Relaxed crystal structures

MnV(P2O7)2 (P1), relaxed in r2SCAN+U:
{"group": "P1", "cell": {"a": 4.759, "b": 6.994, "c": 7.987, "alpha": 87.37, "beta": 88.47, "gamma": 73.11}, "sites": [["Mn", "1a", -0.0026, 0.0016, 0.0017], ["V", "1a", 0.4259, 0.544, 0.5021], ["P", "1a", 0.4498, 0.1571, 0.7668], ["P", "1a", 0.6073, 0.765, 0.1802], ["P", "1a", 0.8171, 0.7675, 0.6909], ["P", "1a", 0.9941, 0.3765, 0.2733], ["O", "1a", 0.0558, 0.7126, 0.5534], ["O", "1a", 0.0872, 0.1865, 0.1863], ["O", "1a", 0.1675, 0.1089, 0.811], ["O", "1a", 0.2546, 0.4458, 0.3284], ["O", "1a", 0.3701, 0.8104, 0.0524], ["O", "1a", 0.3796, 0.3482, 0.6524], ["O", "1a", 0.4836, 0.7443, 0.3599], ["O", "1a", 0.603, 0.6417, 0.672], ["O", "1a", 0.6279, 0.1717, 0.9162], ["O", "1a", 0.6363, 0.9933, 0.6412], ["O", "1a", 0.7892, 0.38, 0.4287], ["O", "1a", 0.7975, 0.9033, 0.1836], ["O", "1a", 0.8081, 0.5437, 0.1454], ["O", "1a", 0.9334, 0.7574, 0.8618]]}

MnGe(P2O7)2 (P1), relaxed in r2SCAN+U:
{"group": "P1", "cell": {"a": 4.689, "b": 6.826, "c": 7.718, "alpha": 90, "beta": 89.95, "gamma": 73.98}, "sites": [["Mn", "1a", -0.0039, -0.0036, 0.0032], ["Ge", "1a", 0.435, 0.5374, 0.5035], ["P", "1a", 0.4434, 0.163, 0.7681], ["P", "1a", 0.6051, 0.7621, 0.1853], ["P", "1a", 0.8252, 0.7724, 0.6857], ["P", "1a", 0.9887, 0.3706, 0.2693], ["O", "1a", 0.0684, 0.7211, 0.5519], ["O", "1a", 0.0869, 0.1779, 0.1635], ["O", "1a", 0.1643, 0.1019, 0.8132], ["O", "1a", 0.2642, 0.4342, 0.3185], ["O", "1a", 0.3678, 0.8103, 0.0474], ["O", "1a", 0.3531, 0.3566, 0.6627], ["O", "1a", 0.4902, 0.7523, 0.3679], ["O", "1a", 0.6241, 0.6318, 0.6847], ["O", "1a", 0.6309, 0.1737, 0.9279], ["O", "1a", 0.6359, 0.9975, 0.6372], ["O", "1a", 0.7976, 0.3599, 0.4274], ["O", "1a", 0.8066, 0.9034, 0.1878], ["O", "1a", 0.7987, 0.5368, 0.1384], ["O", "1a", 0.9338, 0.7823, 0.8703]]}

Mn3Cr(PO4)4 (P1), relaxed in r2SCAN+U:
{"group": "P1", "cell": {"a": 4.764, "b": 5.846, "c": 9.662, "alpha": 89.47, "beta": 90.92, "gamma": 90.07}, "sites": [["Mn", "1a", 0, 0, 0], ["Mn", "1a", 0.3396, -0.0061, 0.4956], ["Mn", "1a", 0.4974, 0.4897, 0.9357], ["Cr", "1a", 0.8637, 0.4944, 0.4424], ["P", "1a", 0.5243, 0.9851, 0.8112], ["P", "1a", 0.8086, -0.0033, 0.31], ["P", "1a", 0.0357, 0.5042, 0.1246], ["P", "1a", 0.3093, 0.4916, 0.6247], ["O", "1a", 0.1278, -0.004, 0.3342], ["O", "1a", 0.2094, -0.007, 0.8373], ["O", "1a", 0.5677, -0.0057, 0.6546], ["O", "1a", 0.7595, 0.0024, 0.1535], ["O", "1a", 0.0907, 0.4939, 0.2792], ["O", "1a", 0.2516, 0.4872, 0.7791], ["O", "1a", 0.6204, 0.4927, 0.6007], ["O", "1a", 0.7186, 0.4961, 0.0967], ["O", "1a", 0.1875, 0.3068, 0.0487], ["O", "1a", 0.1753, 0.7173, 0.0579], ["O", "1a", 0.1503, 0.2915, 0.5493], ["O", "1a", 0.1511, 0.6951, 0.5499], ["O", "1a", 0.6827, 0.1833, 0.8838], ["O", "1a", 0.6698, 0.7725, 0.8756], ["O", "1a", 0.6659, 0.2026, 0.3815], ["O", "1a", 0.6665, 0.7867, 0.3799]]}

MgMn2Ga2O8 (Imm2), relaxed in r2SCAN+U:
{"group": "Imm2", "cell": {"a": 5.84, "b": 5.77, "c": 8.314}, "sites": [["Mg", "2a", 0, 0, 0], ["Ga", "4c", 0.2469, 0, 0.3803], ["Mn", "4d", 0, 0.2436, 0.6274], ["O", "4c", 0.213, 0, 0.6249], ["O", "4c", 0.2765, 0, 0.1398], ["O", "4d", 0, 0.2281, 0.4051], ["O", "4d", 0, 0.2745, 0.8645]]}
